Relaxed structures from a DFT study of cyclo[C(CH2CH3)(SiCl3)CHCHCHCH] adsorbed on Ni/Si-terminated NiSi(010) (axes b < a < c)

They can include metastable forms and reference structures, such as a clean host or a free molecule. Learned potentials proposed many of the starting structures, and made any amorphous part.

A slab (C7Cl3H9Ni60Si61), relaxed in rev-vdW-DF2 with the first 48 atoms held:
140
Lattice="15.2252 0 0 -4.7476 11.3801 0 0 0 25" pbc="T T F"
Ni 6.304 1.151 6
Ni 13.917 1.151 6
Ni 0.941 2.584 6
Ni 8.554 2.584 6
Si 3.21 2.788 6
Si 10.822 2.788 6
Si -1.292 3.429 6
Si 6.32 3.429 6
Ni 2.184 4.944 6
Ni 9.797 4.944 6
Ni 4.434 6.378 6
Ni 12.046 6.378 6
Si -0.91 6.582 6
Si 6.702 6.582 6
Si 2.2 7.222 6
Si 9.813 7.222 6
Ni -1.936 8.738 6
Ni 5.677 8.738 6
Ni 0.314 10.171 6
Ni 7.926 10.171 6
Si 2.582 10.375 6
Si 10.195 10.375 6
Si -1.92 11.015 6
Si 5.693 11.015 6
Si 4.785 0.365 7.682
Si 12.397 0.365 7.682
Si 0.283 1.005 7.682
Si 7.895 1.005 7.682
Ni 2.552 1.209 7.682
Ni 10.164 1.209 7.682
Ni 4.801 2.643 7.682
Ni 12.414 2.643 7.682
Si 0.665 4.158 7.682
Si 8.277 4.158 7.682
Si 3.775 4.798 7.682
Si 11.388 4.798 7.682
Ni -1.569 5.003 7.682
Ni 6.044 5.003 7.682
Ni 0.681 6.436 7.682
Ni 8.294 6.436 7.682
Si 4.157 7.952 7.682
Si 11.77 7.952 7.682
Si -0.345 8.592 7.682
Si 7.268 8.592 7.682
Ni 1.924 8.796 7.682
Ni 9.537 8.796 7.682
Ni -3.439 10.229 7.682
Ni 4.174 10.229 7.682
Ni 8.56 2.564 9.35
Si 3.173 2.815 9.309
Si 6.359 3.394 9.318
Si 6.674 6.595 9.325
Si 9.832 7.167 9.324
Ni -1.931 8.716 9.344
Si 10.159 10.401 9.321
Si -1.892 10.988 9.317
Ni 6.32 1.127 9.38
Ni 13.895 1.153 9.368
Ni 0.921 2.585 9.352
Si 10.832 2.78 9.356
Si -1.301 3.427 9.361
Ni 2.159 4.948 9.351
Ni 9.799 4.895 9.409
Ni 4.409 6.387 9.354
Ni 12.056 6.351 9.358
Si -0.906 6.566 9.36
Si 2.189 7.219 9.353
Ni 5.654 8.747 9.373
Ni 0.331 10.153 9.356
Ni 7.892 10.183 9.396
Si 2.612 10.381 9.396
Si 5.662 11.019 9.371
Ni 4.774 2.656 10.925
Ni 6.039 4.981 10.941
Ni 9.555 8.77 10.932
Ni -3.443 10.234 10.939
Si 4.744 0.375 10.999
Si 0.319 0.987 11.008
Ni 2.571 1.202 10.953
Ni 10.177 1.233 11.043
Si 3.778 4.789 11.008
Ni 8.268 6.404 10.975
Si 11.765 7.971 11.001
Si 7.293 8.532 11.002
Ni 1.919 8.767 11.042
Si 12.362 0.396 11.09
Si 7.923 1.108 11.139
Ni 12.411 2.653 11.067
Si 8.222 4.09 11.088
Si 0.695 4.163 11.067
Si 11.432 4.771 11.076
Ni -1.534 4.98 11.065
Ni 0.659 6.443 11.06
Si 4.154 7.987 11.064
Si -0.354 8.592 11.054
Ni 4.157 10.293 11.16
Ni 6.176 1.183 12.543
Ni 9.745 4.928 12.494
Ni 4.448 6.33 12.549
Ni 7.948 10.09 12.488
Ni 13.96 1.07 12.554
Ni 1.009 2.509 12.566
Si -1.13 3.317 12.635
Ni 2.217 4.881 12.596
Ni 11.998 6.391 12.553
Si 9.854 7.205 12.597
Ni 5.707 8.694 12.552
Ni -2.006 8.756 12.571
Ni 0.195 10.183 12.575
Si 10.203 10.382 12.624
Si 2.403 10.459 12.591
Si 3.269 2.827 12.672
Si 10.724 2.834 12.703
Si 6.251 3.467 12.67
Si 6.693 6.621 12.651
Si -0.991 6.689 12.675
Si 2.296 7.143 12.668
Si -1.936 11.045 12.67
Si 5.807 10.99 12.757
Ni 8.422 2.632 12.892
C 10.249 0.692 14.334
C 11.066 2.008 14.448
C 8.84 1.234 14.483
H 7.976 0.572 14.55
H 11.076 4.639 14.586
H 12.13 1.863 14.674
C 8.858 2.503 15.062
H 10.474 0.018 15.188
H 8.754 5.284 15.173
C 10.271 2.852 15.485
H 7.979 2.966 15.515
C 10.674 4.341 15.577
C 9.544 5.302 15.941
H 9.925 6.332 15.995
H 11.523 4.465 16.273
H 9.084 5.062 16.909
Si 10.576 2.103 17.249
Cl 12.571 1.619 17.416
Cl 9.463 0.422 17.678
Cl 10.16 3.426 18.771

A slab (C7Cl3H9Ni60Si61), relaxed in rev-vdW-DF2 with the first 48 atoms held:
140
Lattice="15.2252 0 0 -4.7476 11.3801 0 0 0 25" pbc="T T F"
Ni 6.304 1.151 6
Ni 13.917 1.151 6
Ni 0.941 2.584 6
Ni 8.554 2.584 6
Si 3.21 2.788 6
Si 10.822 2.788 6
Si -1.292 3.429 6
Si 6.32 3.429 6
Ni 2.184 4.944 6
Ni 9.797 4.944 6
Ni 4.434 6.378 6
Ni 12.046 6.378 6
Si -0.91 6.582 6
Si 6.702 6.582 6
Si 2.2 7.222 6
Si 9.813 7.222 6
Ni -1.936 8.738 6
Ni 5.677 8.738 6
Ni 0.314 10.171 6
Ni 7.926 10.171 6
Si 2.582 10.375 6
Si 10.195 10.375 6
Si -1.92 11.015 6
Si 5.693 11.015 6
Si 4.785 0.365 7.682
Si 12.397 0.365 7.682
Si 0.283 1.005 7.682
Si 7.895 1.005 7.682
Ni 2.552 1.209 7.682
Ni 10.164 1.209 7.682
Ni 4.801 2.643 7.682
Ni 12.414 2.643 7.682
Si 0.665 4.158 7.682
Si 8.277 4.158 7.682
Si 3.775 4.798 7.682
Si 11.388 4.798 7.682
Ni -1.569 5.003 7.682
Ni 6.044 5.003 7.682
Ni 0.681 6.436 7.682
Ni 8.294 6.436 7.682
Si 4.157 7.952 7.682
Si 11.77 7.952 7.682
Si -0.345 8.592 7.682
Si 7.268 8.592 7.682
Ni 1.924 8.796 7.682
Ni 9.537 8.796 7.682
Ni -3.439 10.229 7.682
Ni 4.174 10.229 7.682
Si 3.172 2.815 9.308
Si 6.36 3.396 9.32
Si 6.677 6.593 9.328
Si 9.83 7.167 9.325
Ni -1.932 8.717 9.343
Si 10.159 10.401 9.321
Si -1.893 10.988 9.317
Ni 6.32 1.128 9.38
Ni 13.895 1.152 9.367
Ni 0.92 2.585 9.352
Ni 8.56 2.566 9.352
Si 10.832 2.781 9.356
Si -1.301 3.427 9.361
Ni 2.159 4.948 9.351
Ni 9.798 4.896 9.403
Ni 12.053 6.35 9.361
Ni 4.411 6.387 9.354
Si -0.908 6.566 9.359
Si 2.191 7.218 9.351
Ni 5.655 8.745 9.375
Ni 0.331 10.153 9.355
Ni 7.893 10.181 9.395
Si 2.612 10.382 9.395
Si 5.663 11.017 9.369
Ni 4.774 2.655 10.924
Ni 6.04 4.981 10.945
Ni 9.553 8.77 10.934
Ni -3.444 10.236 10.941
Si 4.742 0.375 10.998
Si 0.317 0.988 11.008
Ni 2.57 1.202 10.954
Ni 10.177 1.23 11.04
Si 3.779 4.79 11.009
Ni 8.27 6.403 10.983
Si 11.764 7.974 11
Si 7.293 8.534 11.005
Ni 1.919 8.767 11.039
Si 12.364 0.394 11.088
Si 7.923 1.107 11.137
Ni 12.411 2.651 11.067
Si 8.228 4.091 11.094
Si 0.692 4.163 11.066
Si 11.425 4.767 11.079
Ni -1.537 4.979 11.064
Ni 0.659 6.443 11.056
Si 4.155 7.988 11.065
Si -0.354 8.591 11.051
Ni 4.157 10.293 11.159
Ni 6.175 1.179 12.541
Ni 9.746 4.924 12.517
Ni 12.003 6.394 12.544
Ni 7.945 10.094 12.492
Ni 13.958 1.072 12.555
Ni 1.007 2.511 12.566
Si -1.132 3.319 12.638
Ni 2.215 4.883 12.594
Ni 4.447 6.331 12.551
Si 9.857 7.208 12.605
Ni 5.706 8.7 12.554
Ni -2.003 8.756 12.569
Ni 0.194 10.182 12.573
Si 10.2 10.384 12.625
Si 2.403 10.457 12.588
Si 3.267 2.829 12.671
Si 10.726 2.819 12.698
Si 6.248 3.463 12.669
Si 6.691 6.624 12.655
Si -0.987 6.688 12.672
Si 2.295 7.144 12.666
Si -1.936 11.044 12.671
Si 5.806 11 12.758
Ni 8.415 2.627 12.892
C 10.24 0.702 14.34
H 10.499 4.698 14.395
H 7.97 0.551 14.544
C 8.828 1.223 14.493
C 11.046 2.027 14.473
H 12.109 1.89 14.72
C 8.821 2.495 15.065
H 10.47 0.019 15.178
H 7.933 2.945 15.51
C 10.227 2.885 15.483
C 10.575 4.384 15.467
H 11.64 4.519 15.721
H 9.968 6.374 16.023
H 8.635 5.204 16.05
C 9.704 5.337 16.279
Si 10.466 2.296 17.313
H 9.839 5.221 17.363
Cl 10.77 0.279 17.619
Cl 12.117 3.219 18.126
Cl 8.807 2.772 18.438
